Relaxed structures from a DFT study of the etch step (*O)3Si(OH) + HF(g) + HF(g) → (*O)2SiF(OH) + *OH + HF(g) (HF breaking the Si-O back bond, with a second HF as the proton's relay) on amorphous SiO2 with 1.4 free OH per nm²

They can include metastable forms, forms that only their symmetry keeps from distorting, and reference structures, such as a clean host or a free molecule. Many lattices were held, and may come from another functional. Learned potentials proposed many of the starting structures, and made any amorphous part.

A slab (2 F, 10 H, 58 O and 29 Si atoms), relaxed in r2SCAN+rVV10 with the first 34 atoms held:
99
Lattice="12.0481 0 0 -0.1842 12.0409 0 0 0 25" pbc="T T F"
H 6.495 8.504 6
H 1.397 2.37 6.221
H 5.891 4.253 6.189
H 11.44 11.547 6.235
O 0.269 11.591 6.618
O 0.771 2.226 6.933
O 8.161 3.645 7.092
H 10.633 4.226 7.212
Si 6.606 3.958 7.436
Si 6.571 8.685 7.449
Si 0.771 0.764 7.654
O 7.192 10.182 7.744
H 2.94 4.14 7.884
Si 9.444 3.98 8.027
O 5.941 2.668 8.148
O 7.549 7.546 8.092
O 5.076 8.57 8.086
O 2.237 0.405 8.21
O 6.488 5.182 8.481
O 9.145 0.083 8.704
O 11.695 0.874 8.784
O 9.067 5.368 8.81
O 3.884 10.753 8.875
O 9.703 2.679 8.951
Si 7.654 6.183 8.968
Si 7.948 10.878 9.001
Si 3.326 0.06 9.347
Si 10.2 1.178 9.301
Si 4.285 9.267 9.312
O 8.806 9.659 9.647
O 2.968 8.441 9.835
O 6.863 11.426 10.101
O 5.329 9.28 10.562
O 2.308 11.819 10.685
Si 2.975 4.293 9.354
O 3.067 5.886 9.517
Si 5.337 2.508 9.632
O 4.487 1.141 9.652
O 4.333 3.7 10.007
O 1.743 3.634 10.2
O 6.594 2.647 10.64
O 7.394 6.401 10.554
Si 2.861 7.039 10.602
O 10.439 1.065 10.872
O 1.405 6.796 11.272
Si 9.118 9.53 11.275
O 9.172 3.245 11.543
O 4.101 7.115 11.66
O 10.537 10.164 11.714
Si 7.066 11.622 11.682
Si 7.729 2.535 11.757
Si 1.372 3.318 11.763
O 9.015 8 11.788
O 8.085 0.953 11.901
Si 10.456 2.289 11.925
O 11.811 3.144 11.869
Si 7.737 7.015 12.01
Si 5.045 8.418 11.954
O 7.969 10.35 12.086
Si 2.028 0.294 12.163
O 2.102 1.933 12.227
O 6.455 7.875 12.525
O 0.306 11.924 12.491
O 5.778 11.892 12.637
O 1.784 4.625 12.669
Si 1.203 6.163 12.76
O 4.304 9.38 13.01
Si 11.339 10.761 13.003
O 8.069 5.898 13.146
O 7.207 3.047 13.179
O 10.207 1.59 13.339
O 11.736 6.11 13.338
O 2.819 11.632 13.256
O 0.231 9.563 13.55
O 1.94 7.306 13.681
Si 3.596 10.425 14.026
O 10.24 11.316 14.128
Si 9.32 0.511 14.219
Si 6.245 0.056 14.269
O 7.68 11.697 14.33
Si 1.192 8.574 14.415
Si 7.503 2.634 14.717
Si 8.281 5.704 14.755
O 6.224 1.575 14.935
O 2.463 9.551 14.872
O 4.846 11.155 14.867
Si 11.441 6.322 14.953
O 9.82 6.106 15.116
O 8.782 1.745 15.222
O 7.861 4.157 15.311
O 0.071 7.789 15.351
O 7.258 6.606 15.619
H 7.362 7.56 15.615
O 0.188 5.265 15.857
H 11.915 4.36 16.015
F 11.27 2.813 16.469
H 8.618 3.938 16.742
H 10.461 3.051 16.909
F 9.152 3.722 17.507

A slab (2 F, 10 H, 58 O and 29 Si atoms), relaxed in r2SCAN+rVV10 with the first 34 atoms held:
99
Lattice="12.0481 0 0 -0.1842 12.0409 0 0 0 25" pbc="T T F"
H 6.495 8.504 6
H 1.397 2.37 6.221
H 5.891 4.253 6.189
H 11.44 11.547 6.235
O 0.269 11.591 6.618
O 0.771 2.226 6.933
O 8.161 3.645 7.092
H 10.633 4.226 7.212
Si 6.606 3.958 7.436
Si 6.571 8.685 7.449
Si 0.771 0.764 7.654
O 7.192 10.182 7.744
H 2.94 4.14 7.884
Si 9.444 3.98 8.027
O 5.941 2.668 8.148
O 7.549 7.546 8.092
O 5.076 8.57 8.086
O 2.237 0.405 8.21
O 6.488 5.182 8.481
O 9.145 0.083 8.704
O 11.695 0.874 8.784
O 9.067 5.368 8.81
O 3.884 10.753 8.875
O 9.703 2.679 8.951
Si 7.654 6.183 8.968
Si 7.948 10.878 9.001
Si 3.326 0.06 9.347
Si 10.2 1.178 9.301
Si 4.285 9.267 9.312
O 8.806 9.659 9.647
O 2.968 8.441 9.835
O 6.863 11.426 10.101
O 5.329 9.28 10.562
O 2.308 11.819 10.685
Si 2.925 4.264 9.36
O 2.93 5.864 9.5
O 4.485 1.153 9.658
Si 5.344 2.527 9.666
O 4.311 3.717 9.993
O 1.712 3.572 10.227
O 7.348 6.459 10.523
Si 2.857 7.024 10.593
O 6.512 2.684 10.807
O 10.342 1.032 10.879
Si 9.235 9.537 11.225
O 1.443 6.813 11.37
O 4.176 7.022 11.556
O 10.691 10.088 11.639
O 9.08 3.167 11.725
O 9.071 8.013 11.709
Si 7.084 11.542 11.68
Si 1.32 3.243 11.787
O 11.76 3.031 11.93
Si 7.75 7.105 11.94
Si 5.036 8.37 11.909
Si 10.376 2.192 12.009
Si 7.607 2.527 11.999
O 8.164 10.415 12.043
O 7.907 0.93 12.071
Si 2.079 0.243 12.196
O 2.093 1.885 12.27
O 6.479 7.956 12.5
O 5.794 11.481 12.646
O 0.382 11.823 12.562
O 1.741 4.56 12.69
Si 1.265 6.122 12.834
O 4.115 9.217 12.913
O 8.128 5.981 13.016
Si 11.426 10.623 12.994
O 2.908 11.587 13.271
O 10.185 1.356 13.36
O 7.179 2.957 13.504
O 11.83 6.112 13.505
O 0.313 9.387 13.49
O 2.056 7.203 13.784
Si 3.609 10.298 13.996
O 10.31 11.096 14.128
Si 9.324 0.24 14.23
Si 6.122 11.652 14.264
Si 1.311 8.52 14.438
O 7.739 11.332 14.355
Si 8.631 5.822 14.537
F 9.348 4.397 14.582
O 6.132 1.09 14.898
O 9.798 6.896 14.912
O 2.493 9.526 14.925
O 4.912 10.748 14.884
Si 7.334 2.197 14.964
Si 11.377 6.585 15.009
O 8.738 1.4 15.268
O 0.273 7.827 15.508
O 7.449 5.944 15.605
H 7.001 5.111 15.832
O 11.546 5.375 16.114
O 7.12 3.268 16.157
H 7.927 3.418 16.684
H 0.284 5.404 16.666
H 10.283 4.441 16.821
F 9.608 4.008 17.328

A slab (2 F, 10 H, 58 O and 29 Si atoms), relaxed in r2SCAN+rVV10 with the first 34 atoms held:
99
Lattice="12.0481 0 0 -0.1842 12.0409 0 0 0 25" pbc="T T F"
H 6.495 8.504 6
H 1.397 2.37 6.221
H 5.891 4.253 6.189
H 11.44 11.547 6.235
O 0.269 11.591 6.618
O 0.771 2.226 6.933
O 8.161 3.645 7.092
H 10.633 4.226 7.212
Si 6.606 3.958 7.436
Si 6.571 8.685 7.449
Si 0.771 0.764 7.654
O 7.192 10.182 7.744
H 2.94 4.14 7.884
Si 9.444 3.98 8.027
O 5.941 2.668 8.148
O 7.549 7.546 8.092
O 5.076 8.57 8.086
O 2.237 0.405 8.21
O 6.488 5.182 8.481
O 9.145 0.083 8.704
O 11.695 0.874 8.784
O 9.067 5.368 8.81
O 3.884 10.753 8.875
O 9.703 2.679 8.951
Si 7.654 6.183 8.968
Si 7.948 10.878 9.001
Si 3.326 0.06 9.347
Si 10.2 1.178 9.301
Si 4.285 9.267 9.312
O 8.806 9.659 9.647
O 2.968 8.441 9.835
O 6.863 11.426 10.101
O 5.329 9.28 10.562
O 2.308 11.819 10.685
Si 3.074 4.285 9.36
O 3.151 5.879 9.517
O 4.481 1.132 9.642
Si 5.381 2.453 9.632
O 4.441 3.692 10.033
O 1.85 3.613 10.197
O 7.361 6.398 10.544
O 6.701 2.342 10.578
Si 2.865 7.028 10.592
O 10.374 1.06 10.879
O 1.394 6.751 11.213
Si 9.119 9.477 11.254
O 9.145 3.205 11.585
O 10.562 10.092 11.601
O 11.819 3.184 11.706
Si 1.39 3.324 11.735
O 4.082 7.114 11.67
Si 7.045 11.558 11.702
Si 7.725 2.484 11.79
O 8.999 7.956 11.761
Si 10.499 2.311 11.911
Si 7.701 7.002 12.012
Si 5.021 8.418 11.958
O 7.975 10.311 12.079
Si 1.986 0.284 12.151
O 8.158 0.868 12.215
O 2.057 1.922 12.239
O 0.26 11.9 12.417
O 6.435 7.893 12.513
O 5.741 11.874 12.604
O 1.754 4.625 12.66
Si 1.147 6.159 12.717
Si 11.272 10.75 12.912
O 4.25 9.382 12.992
O 6.981 3.07 13.058
O 7.999 5.871 13.121
O 10.355 1.649 13.347
O 11.675 6.097 13.277
O 2.748 11.616 13.257
O 1.859 7.33 13.616
O 0.127 9.59 13.581
Si 9.161 0.563 13.882
O 10.039 11.326 13.854
Si 3.511 10.396 14.017
Si 6.148 0.033 14.266
Si 1.096 8.561 14.395
O 7.566 11.626 14.396
Si 7.299 2.714 14.618
H 7.99 10.047 14.635
Si 8.168 5.703 14.752
F 8.214 9.133 14.806
O 6.097 1.578 14.861
O 8.636 1.81 14.909
Si 11.344 6.283 14.898
O 2.38 9.526 14.855
O 4.754 11.139 14.853
O 9.736 6.054 15.061
O 7.651 4.181 15.219
O -0.001 7.736 15.314
H 7.392 7.629 15.492
H 9.908 2.566 15.644
O 7.198 6.683 15.574
O 0.072 5.183 15.776
H 11.661 4.342 15.934
F 10.633 2.901 16.161

A slab (2 F, 10 H, 58 O and 29 Si atoms), relaxed in r2SCAN+rVV10 with the first 34 atoms held:
99
Lattice="12.0481 0 0 -0.1842 12.0409 0 0 0 25" pbc="T T F"
H 6.495 8.504 6
H 1.397 2.37 6.221
H 5.891 4.253 6.189
H 11.44 11.547 6.235
O 0.269 11.591 6.618
O 0.771 2.226 6.933
O 8.161 3.645 7.092
H 10.633 4.226 7.212
Si 6.606 3.958 7.436
Si 6.571 8.685 7.449
Si 0.771 0.764 7.654
O 7.192 10.182 7.744
H 2.94 4.14 7.884
Si 9.444 3.98 8.027
O 5.941 2.668 8.148
O 7.549 7.546 8.092
O 5.076 8.57 8.086
O 2.237 0.405 8.21
O 6.488 5.182 8.481
O 9.145 0.083 8.704
O 11.695 0.874 8.784
O 9.067 5.368 8.81
O 3.884 10.753 8.875
O 9.703 2.679 8.951
Si 7.654 6.183 8.968
Si 7.948 10.878 9.001
Si 3.326 0.06 9.347
Si 10.2 1.178 9.301
Si 4.285 9.267 9.312
O 8.806 9.659 9.647
O 2.968 8.441 9.835
O 6.863 11.426 10.101
O 5.329 9.28 10.562
O 2.308 11.819 10.685
Si 3.069 4.285 9.36
O 3.14 5.879 9.52
O 4.479 1.134 9.641
Si 5.378 2.456 9.632
O 4.437 3.694 10.032
O 1.846 3.612 10.199
O 6.695 2.35 10.58
O 7.358 6.384 10.55
Si 2.862 7.03 10.595
O 10.377 1.059 10.879
O 1.391 6.757 11.222
Si 9.125 9.467 11.251
O 9.143 3.205 11.581
O 10.566 10.084 11.601
O 11.816 3.184 11.712
Si 1.386 3.322 11.737
O 4.082 7.112 11.67
O 9.005 7.939 11.728
Si 7.051 11.552 11.701
Si 7.726 2.477 11.787
Si 10.496 2.309 11.912
Si 7.7 7.006 12.014
Si 5.02 8.42 11.955
O 7.982 10.305 12.073
Si 1.988 0.284 12.152
O 8.158 0.866 12.202
O 2.057 1.923 12.242
O 0.263 11.899 12.413
O 6.434 7.899 12.508
O 5.746 11.858 12.607
O 1.749 4.625 12.664
Si 1.143 6.16 12.723
Si 11.28 10.744 12.908
O 4.243 9.379 12.988
O 6.99 3.057 13.065
O 7.977 5.89 13.15
O 10.345 1.652 13.349
O 11.67 6.104 13.285
O 2.75 11.617 13.261
O 1.862 7.32 13.632
O 0.146 9.588 13.569
Si 9.165 0.55 13.892
O 10.06 11.331 13.857
Si 3.516 10.396 14.018
Si 6.169 0.01 14.267
Si 1.101 8.563 14.397
H 8.291 9.806 14.443
O 7.586 11.618 14.383
F 8.647 8.94 14.48
Si 7.307 2.689 14.621
Si 8.172 5.696 14.768
O 6.106 1.557 14.866
O 8.648 1.799 14.93
Si 11.336 6.299 14.905
O 2.387 9.523 14.86
O 4.762 11.128 14.854
O 9.73 6.055 15.075
O 7.641 4.162 15.228
O -0.003 7.75 15.319
O 7.244 6.695 15.63
H 9.892 2.579 15.662
O 0.066 5.202 15.789
H 11.65 4.364 15.947
H 6.497 6.304 16.087
F 10.591 2.954 16.19

A slab (2 F, 10 H, 58 O and 29 Si atoms), relaxed in r2SCAN+rVV10 with the first 34 atoms held:
99
Lattice="12.0481 0 0 -0.1842 12.0409 0 0 0 25" pbc="T T F"
H 6.495 8.504 6
H 1.397 2.37 6.221
H 5.891 4.253 6.189
H 11.44 11.547 6.235
O 0.269 11.591 6.618
O 0.771 2.226 6.933
O 8.161 3.645 7.092
H 10.633 4.226 7.212
Si 6.606 3.958 7.436
Si 6.571 8.685 7.449
Si 0.771 0.764 7.654
O 7.192 10.182 7.744
H 2.94 4.14 7.884
Si 9.444 3.98 8.027
O 5.941 2.668 8.148
O 7.549 7.546 8.092
O 5.076 8.57 8.086
O 2.237 0.405 8.21
O 6.488 5.182 8.481
O 9.145 0.083 8.704
O 11.695 0.874 8.784
O 9.067 5.368 8.81
O 3.884 10.753 8.875
O 9.703 2.679 8.951
Si 7.654 6.183 8.968
Si 7.948 10.878 9.001
Si 3.326 0.06 9.347
Si 10.2 1.178 9.301
Si 4.285 9.267 9.312
O 8.806 9.659 9.647
O 2.968 8.441 9.835
O 6.863 11.426 10.101
O 5.329 9.28 10.562
O 2.308 11.819 10.685
Si 2.969 4.293 9.355
O 3.045 5.886 9.525
Si 5.337 2.512 9.635
O 4.485 1.144 9.654
O 4.33 3.705 10.004
O 1.74 3.626 10.202
O 7.391 6.402 10.552
Si 2.856 7.043 10.61
O 6.587 2.666 10.654
O 10.455 1.07 10.871
O 1.406 6.803 11.299
Si 9.121 9.526 11.275
O 9.178 3.249 11.547
O 4.098 7.118 11.663
O 10.544 10.152 11.718
Si 7.075 11.625 11.68
Si 7.734 2.535 11.759
Si 1.378 3.315 11.767
O 9.016 7.994 11.786
O 8.098 0.955 11.867
Si 10.461 2.29 11.926
O 11.817 3.147 11.89
Si 7.728 7.021 12.008
Si 5.044 8.422 11.955
O 7.978 10.354 12.084
Si 2.036 0.29 12.166
O 2.104 1.929 12.232
O 6.453 7.885 12.515
O 0.318 11.909 12.496
O 5.796 11.905 12.645
O 1.811 4.619 12.67
Si 1.232 6.156 12.785
O 4.302 9.389 13.006
Si 11.356 10.741 13.003
O 8.038 5.89 13.137
O 7.235 3.014 13.202
O 10.206 1.579 13.336
O 2.831 11.639 13.262
O 11.781 6.074 13.402
O 0.248 9.539 13.546
O 1.972 7.297 13.704
Si 3.612 10.433 14.03
O 10.273 11.305 14.139
Si 9.347 0.49 14.229
Si 6.27 0.056 14.277
O 7.705 11.697 14.316
Si 1.219 8.571 14.424
Si 7.562 2.613 14.738
Si 8.271 5.726 14.738
O 2.478 9.56 14.881
O 4.86 11.165 14.87
O 6.274 1.565 14.971
Si 11.423 6.344 14.989
O 9.801 6.166 15.1
O 8.836 1.715 15.26
O 7.979 4.132 15.304
O 0.107 7.786 15.373
O 7.226 6.667 15.514
O 0.044 5.241 15.963
H 11.501 4.617 16.397
H 9.037 3.948 16.516
H 7.353 6.709 16.474
F 9.639 4.058 17.263
H 8.887 5.395 17.946
F 8.322 6.136 18.081

A slab (1 F, 9 H, 58 O and 29 Si atoms), relaxed in r2SCAN+rVV10 with the first 34 atoms held:
97
Lattice="12.0481 0 0 -0.1842 12.0409 0 0 0 25" pbc="T T F"
H 6.495 8.504 6
H 1.397 2.37 6.221
H 5.891 4.253 6.189
H 11.44 11.547 6.235
O 0.269 11.591 6.618
O 0.771 2.226 6.933
O 8.161 3.645 7.092
H 10.633 4.226 7.212
Si 6.606 3.958 7.436
Si 6.571 8.685 7.449
Si 0.771 0.764 7.654
O 7.192 10.182 7.744
H 2.94 4.14 7.884
Si 9.444 3.98 8.027
O 5.941 2.668 8.148
O 7.549 7.546 8.092
O 5.076 8.57 8.086
O 2.237 0.405 8.21
O 6.488 5.182 8.481
O 9.145 0.083 8.704
O 11.695 0.874 8.784
O 9.067 5.368 8.81
O 3.884 10.753 8.875
O 9.703 2.679 8.951
Si 7.654 6.183 8.968
Si 7.948 10.878 9.001
Si 3.326 0.06 9.347
Si 10.2 1.178 9.301
Si 4.285 9.267 9.312
O 8.806 9.659 9.647
O 2.968 8.441 9.835
O 6.863 11.426 10.101
O 5.329 9.28 10.562
O 2.308 11.819 10.685
Si 2.926 4.264 9.358
O 2.944 5.865 9.487
O 4.485 1.15 9.653
Si 5.341 2.523 9.662
O 4.311 3.713 9.994
O 1.709 3.58 10.223
O 7.355 6.451 10.53
Si 2.857 7.02 10.583
O 6.517 2.667 10.79
O 10.329 1.035 10.883
Si 9.234 9.542 11.226
O 1.437 6.812 11.341
O 4.177 7.015 11.547
O 10.685 10.1 11.639
O 9.067 3.172 11.719
O 9.065 8.017 11.716
Si 7.078 11.538 11.68
Si 1.313 3.255 11.784
O 11.75 3.041 11.918
Si 7.748 7.109 11.943
Si 5.024 8.369 11.904
Si 10.367 2.202 12.008
Si 7.594 2.528 11.997
O 8.155 10.41 12.044
O 7.895 0.926 12.099
Si 2.068 0.252 12.193
O 2.088 1.895 12.263
O 6.465 7.941 12.512
O 5.778 11.45 12.624
O 0.364 11.851 12.554
O 1.718 4.576 12.683
Si 1.239 6.142 12.812
O 4.094 9.208 12.903
O 8.123 6.001 13.05
Si 11.404 10.656 12.998
O 2.892 11.584 13.267
O 10.172 1.404 13.38
O 11.79 6.167 13.444
O 7.134 2.992 13.476
O 0.294 9.431 13.505
O 2.028 7.227 13.756
Si 3.587 10.291 13.989
O 10.268 11.141 14.108
Si 9.27 0.286 14.22
Si 6.095 11.636 14.244
Si 1.283 8.534 14.436
O 7.712 11.332 14.36
Si 8.65 5.846 14.556
F 9.271 4.393 14.726
O 6.058 1.076 14.827
Si 7.211 2.228 14.947
O 2.48 9.525 14.924
O 4.903 10.712 14.871
Si 11.418 6.559 15.006
O 9.82 6.884 14.951
O 8.638 1.449 15.229
H 6.742 6.549 15.548
O 0.253 7.841 15.498
O 7.428 5.881 15.625
H 11.273 4.536 15.939
O 11.762 5.359 16.028
O 6.835 3.212 16.144
H 6.974 4.168 16.067

A slab (1 F, 9 H, 58 O and 29 Si atoms), relaxed in r2SCAN+rVV10 with the first 34 atoms held:
97
Lattice="12.0481 0 0 -0.1842 12.0409 0 0 0 25" pbc="T T F"
H 6.495 8.504 6
H 1.397 2.37 6.221
H 5.891 4.253 6.189
H 11.44 11.547 6.235
O 0.269 11.591 6.618
O 0.771 2.226 6.933
O 8.161 3.645 7.092
H 10.633 4.226 7.212
Si 6.606 3.958 7.436
Si 6.571 8.685 7.449
Si 0.771 0.764 7.654
O 7.192 10.182 7.744
H 2.94 4.14 7.884
Si 9.444 3.98 8.027
O 5.941 2.668 8.148
O 7.549 7.546 8.092
O 5.076 8.57 8.086
O 2.237 0.405 8.21
O 6.488 5.182 8.481
O 9.145 0.083 8.704
O 11.695 0.874 8.784
O 9.067 5.368 8.81
O 3.884 10.753 8.875
O 9.703 2.679 8.951
Si 7.654 6.183 8.968
Si 7.948 10.878 9.001
Si 3.326 0.06 9.347
Si 10.2 1.178 9.301
Si 4.285 9.267 9.312
O 8.806 9.659 9.647
O 2.968 8.441 9.835
O 6.863 11.426 10.101
O 5.329 9.28 10.562
O 2.308 11.819 10.685
Si 2.929 4.264 9.357
O 2.95 5.865 9.483
O 4.485 1.15 9.653
Si 5.342 2.522 9.661
O 4.313 3.712 9.995
O 1.711 3.583 10.224
O 7.356 6.449 10.531
Si 2.858 7.019 10.58
O 6.519 2.659 10.788
O 10.329 1.035 10.884
Si 9.233 9.541 11.226
O 1.437 6.808 11.335
O 4.177 7.014 11.546
O 10.682 10.101 11.638
O 9.065 3.171 11.72
O 9.066 8.016 11.715
Si 7.077 11.536 11.681
Si 1.313 3.256 11.784
O 11.75 3.043 11.915
Si 7.749 7.107 11.943
Si 5.024 8.368 11.904
Si 10.368 2.204 12.008
Si 7.594 2.525 11.997
O 8.151 10.406 12.044
O 7.898 0.923 12.105
Si 2.067 0.252 12.192
O 2.087 1.896 12.262
O 6.465 7.939 12.511
O 5.776 11.451 12.624
O 0.363 11.851 12.553
O 1.716 4.576 12.684
Si 1.237 6.142 12.807
O 4.095 9.207 12.903
Si 11.401 10.659 12.997
O 8.126 6.002 13.052
O 2.891 11.583 13.266
O 10.175 1.409 13.382
O 11.787 6.17 13.437
O 7.127 2.993 13.472
O 0.289 9.433 13.507
O 2.025 7.23 13.749
Si 3.586 10.29 13.988
O 10.263 11.144 14.104
Si 9.265 0.29 14.215
Si 6.093 11.635 14.243
Si 1.281 8.534 14.434
O 7.71 11.331 14.36
Si 8.647 5.846 14.561
F 9.257 4.39 14.732
O 6.052 1.076 14.825
Si 7.204 2.23 14.944
O 2.478 9.524 14.922
O 4.902 10.711 14.871
Si 11.42 6.556 15.001
O 9.822 6.879 14.956
O 8.631 1.453 15.222
O 0.254 7.837 15.496
O 7.424 5.888 15.627
H 6.785 6.604 15.601
H 11.293 4.523 15.917
O 11.773 5.351 16.015
O 6.827 3.213 16.141
H 6.952 4.17 16.063

A slab (1 F, 9 H, 58 O and 29 Si atoms), relaxed in r2SCAN+rVV10 with the first 34 atoms held:
97
Lattice="12.0481 0 0 -0.1842 12.0409 0 0 0 25" pbc="T T F"
H 6.495 8.504 6
H 1.397 2.37 6.221
H 5.891 4.253 6.189
H 11.44 11.547 6.235
O 0.269 11.591 6.618
O 0.771 2.226 6.933
O 8.161 3.645 7.092
H 10.633 4.226 7.212
Si 6.606 3.958 7.436
Si 6.571 8.685 7.449
Si 0.771 0.764 7.654
O 7.192 10.182 7.744
H 2.94 4.14 7.884
Si 9.444 3.98 8.027
O 5.941 2.668 8.148
O 7.549 7.546 8.092
O 5.076 8.57 8.086
O 2.237 0.405 8.21
O 6.488 5.182 8.481
O 9.145 0.083 8.704
O 11.695 0.874 8.784
O 9.067 5.368 8.81
O 3.884 10.753 8.875
O 9.703 2.679 8.951
Si 7.654 6.183 8.968
Si 7.948 10.878 9.001
Si 3.326 0.06 9.347
Si 10.2 1.178 9.301
Si 4.285 9.267 9.312
O 8.806 9.659 9.647
O 2.968 8.441 9.835
O 6.863 11.426 10.101
O 5.329 9.28 10.562
O 2.308 11.819 10.685
Si 2.92 4.265 9.358
O 2.934 5.864 9.49
O 4.484 1.151 9.655
Si 5.336 2.527 9.659
O 4.305 3.715 9.993
O 1.705 3.576 10.225
O 7.366 6.451 10.531
Si 2.859 7.022 10.586
O 6.512 2.68 10.789
O 10.326 1.034 10.883
Si 9.239 9.538 11.225
O 1.442 6.815 11.353
O 4.181 7.013 11.546
O 10.692 10.099 11.633
O 9.066 3.169 11.724
O 9.073 8.018 11.716
Si 7.083 11.536 11.678
Si 1.314 3.25 11.788
O 11.753 3.029 11.926
Si 5.037 8.363 11.905
Si 10.366 2.199 12.011
Si 7.592 2.532 11.987
Si 7.761 7.098 11.954
O 8.175 10.426 12.044
O 7.88 0.932 12.096
Si 2.073 0.25 12.194
O 2.094 1.893 12.267
O 6.479 7.947 12.499
O 5.786 11.437 12.629
O 0.371 11.847 12.559
O 1.724 4.57 12.685
Si 1.245 6.135 12.819
O 4.103 9.204 12.904
O 8.147 5.99 13.046
Si 11.417 10.644 12.991
O 2.9 11.581 13.266
O 10.161 1.381 13.372
O 7.127 2.983 13.477
O 11.804 6.157 13.462
O 0.31 9.417 13.487
O 2.04 7.214 13.77
Si 3.595 10.285 13.986
O 10.288 11.12 14.117
Si 9.292 0.258 14.222
Si 6.102 11.622 14.243
Si 1.293 8.529 14.431
O 7.722 11.328 14.364
F 9.283 4.351 14.639
Si 8.644 5.808 14.573
O 6.076 1.072 14.829
Si 7.255 2.195 14.914
O 2.484 9.525 14.923
O 4.903 10.72 14.877
Si 11.416 6.556 15.014
O 9.826 6.846 14.967
O 8.665 1.426 15.251
O 0.259 7.851 15.5
O 7.45 5.967 15.634
H 6.931 5.162 15.787
O 11.712 5.33 16.032
O 6.929 3.262 16.095
H 0.409 5.428 16.629
H 7.526 3.228 16.848
